Relaxed surfaces of Mn2LiMgTe4 (I-4)

Miller indices refer to the conventional cell with roughly a = 6.3 Å, c = 12.6 Å. A slab's termination, or an adsorbate's site, needn't be the most stable one. Unless it was free, the lattice is the bulk crystal's, which may come from another functional.

A (001) slab (2 Li, 2 Mg, 4 Mn and 8 Te atoms, net moment 20 μB), relaxed in r2SCAN with the first 8 atoms held:
16
Lattice="6.3553 0 0 0 6.3553 0 0 0 25.3018" pbc="T T F"
Mn 3.178 0 10.292
Mg 0 3.178 10.292
Te 4.75 1.517 11.878
Te 1.606 4.839 11.878
Mn 0 0 13.424
Li 3.178 3.178 13.424
Te 1.517 1.606 14.971
Te 4.839 4.75 14.971
Te 1.625 1.595 8.641
Te 4.73 4.761 8.641
Li 0 0 10.078
Mn 3.178 3.178 10.126
Mg 3.178 0 16.579
Mn 0 3.178 16.643
Te 4.191 2.204 18.178
Te 2.164 4.151 18.178

A (001) slab (4 Li, 4 Mg, 8 Mn and 16 Te atoms, net moment 38 μB), relaxed in r2SCAN with the first 12 atoms held:
32
Lattice="6.3553 0 0 0 12.7105 0 0 0 26.8483" pbc="T T F"
Te 1.517 1.606 11.878
Te 4.839 4.75 11.878
Te 1.517 7.961 11.878
Te 4.839 11.105 11.878
Mn 0 0 13.424
Li 3.178 3.178 13.424
Mn 0 6.355 13.424
Li 3.178 9.533 13.424
Te 4.75 1.517 14.971
Te 1.606 4.839 14.971
Te 4.75 7.872 14.971
Te 1.606 11.194 14.971
Li 5.419 11.408 8.22
Te 4.516 8.592 8.618
Te 4.729 1.475 8.703
Te 1.687 4.761 8.671
Te 1.778 10.653 8.675
Mn 0.021 3.188 10.124
Mn 3.205 3.158 10.131
Mg 3.232 6.574 10.184
Mn 0.004 9.498 10.31
Mg 3.034 12.524 10.305
Mg 0.084 9.388 16.55
Li 0.021 0.002 16.61
Mn 3.11 3.193 16.747
Mg 6.303 3.321 16.669
Mn 3.23 6.501 16.696
Mn 3.14 12.586 16.703
Te 1.547 1.541 18.213
Te 4.314 10.571 18.217
Te 4.613 4.76 18.273
Te 2.272 8.617 18.266

A (103) slab (6 Li, 6 Mg, 12 Mn and 24 Te atoms, net moment 58 μB), relaxed in r2SCAN with the first 18 atoms held:
48
Lattice="11.8411 0 0 3.4109 12.2443 0 0 0 24.7901" pbc="T T F"
Mn 6.725 1.425 10.65
Mn 8.43 7.547 10.65
Te 9.195 2.404 11.11
Te 10.9 8.526 11.11
Mg 10.94 0.251 11.523
Mg 12.645 6.373 11.523
Te 1.676 1.257 11.966
Te 3.381 7.38 11.966
Li 5.019 5.199 12.395
Li 6.725 11.321 12.395
Te 7.597 6.113 12.775
Te 9.302 12.235 12.775
Mn 9.234 4.025 13.268
Mn 10.94 10.147 13.268
Te 11.746 4.9 13.729
Te 13.451 11.022 13.729
Mn 1.608 2.851 14.14
Mn 3.314 8.973 14.14
Te 2.457 1.141 7.56
Te 3.197 6.79 7.827
Te 7.017 0.259 8.255
Te 8.175 6.202 8.315
Mg 7.873 11.754 8.471
Li 8.117 3.524 8.84
Mg 5.588 5.748 8.791
Te 13.081 5.159 8.982
Te 14.358 11.019 9.134
Li 11.674 10.359 9.275
Mn 4.964 11.933 9.591
Mn 2.543 2.82 9.691
Mn 3.884 8.755 9.726
Te 6.596 9.724 10.02
Te 5.077 3.515 10.284
Te 4.081 3.79 14.433
Te 6.031 9.813 14.715
Mg 5.854 1.806 15.046
Mg 7.86 7.523 15.095
Mn 8.581 10.824 15.181
Li 12.314 6.84 15.59
Te 10.267 8.809 15.603
Te 8.249 3.151 15.703
Li 10.404 0.478 15.794
Mn 4.664 5.753 16.109
Mn 5.971 12.106 16.265
Te 0.78 1.752 16.468
Te 2.909 7.665 16.471
Te 7.238 5.428 17.006
Te 5.036 0.273 17.224

A (112) slab (3 Li, 3 Mg, 6 Mn and 12 Te atoms, net moment 27 μB), relaxed in r2SCAN with the first 8 atoms held:
24
Lattice="7.7094 0 0 0 8.9877 0 0 0 22.579" pbc="T T F"
Te 2.589 4.431 10.811
Te 6.489 6.78 10.815
Te 2.543 0.063 10.875
Te 6.416 2.208 10.917
Mn 0 0 11.768
Mn 3.855 2.247 11.768
Li 0 4.494 11.768
Mg 3.855 6.741 11.768
Te 1.541 2.485 6.97
Te 5.222 4.646 7.197
Te 5.409 0.033 7.51
Te 1.413 6.767 7.609
Li 2.715 0.262 8.042
Mg 6.733 2.452 8.077
Mn 2.69 4.525 8.09
Mn 6.537 6.76 8.126
Mg 1.204 2.206 13.638
Li 5.081 0.015 13.854
Mn 5.087 4.457 13.955
Mn 1.237 6.688 14.061
Te 3.784 2.22 14.522
Te 7.636 8.95 14.533
Te 7.664 4.433 14.619
Te 3.855 6.739 14.567

A (123) slab (5 Li, 5 Mg, 10 Mn and 20 Te atoms, net moment 45 μB), relaxed in r2SCAN with the first 16 atoms held:
40
Lattice="7.7094 0 0 -2.6195 13.9673 0 0 0 26.2912" pbc="T T F"
Te 3.69 4.289 11.027
Mn 3.706 13.708 11.272
Te -0.073 2.082 11.562
Li -0.149 11.539 11.859
Te 3.764 0.001 12.082
Mg 3.706 9.37 12.447
Te 4.971 11.85 12.766
Mn -0.149 7.201 13.034
Te 1.071 9.581 13.376
Mn 3.706 5.033 13.621
Te 5.017 7.374 13.912
Li -0.149 2.864 14.209
Te 1.144 5.293 14.432
Mg 3.706 0.695 14.796
Te 4.971 3.174 15.115
Mn 4.941 12.493 15.384
Te 2.664 1.742 7.982
Te 3.81 13.345 8.521
Mg -1.157 13.418 8.615
Te -0.014 10.955 8.962
Li 5.102 1.696 9.193
Mn 2.624 11.113 9.28
Te 3.768 8.75 9.693
Li 2.589 6.342 9.75
Mn -1.304 8.865 9.945
Te -0.01 6.583 10.324
Mn 2.452 1.913 10.623
Mg 6.369 4.461 11.352
Te 1.082 0.912 15.744
Mn 1.072 10.21 16.034
Te 2.403 12.622 16.27
Li 4.365 8.375 16.432
Te -1.529 10.461 16.529
Mg 1.233 5.925 17.142
Mn 5.02 3.082 17.762
Te 2.023 8.464 17.78
Mn 0.359 2.346 17.899
Te 2.564 3.737 18.463
Te 6.023 0.823 18.628
Te -0.809 4.663 18.712
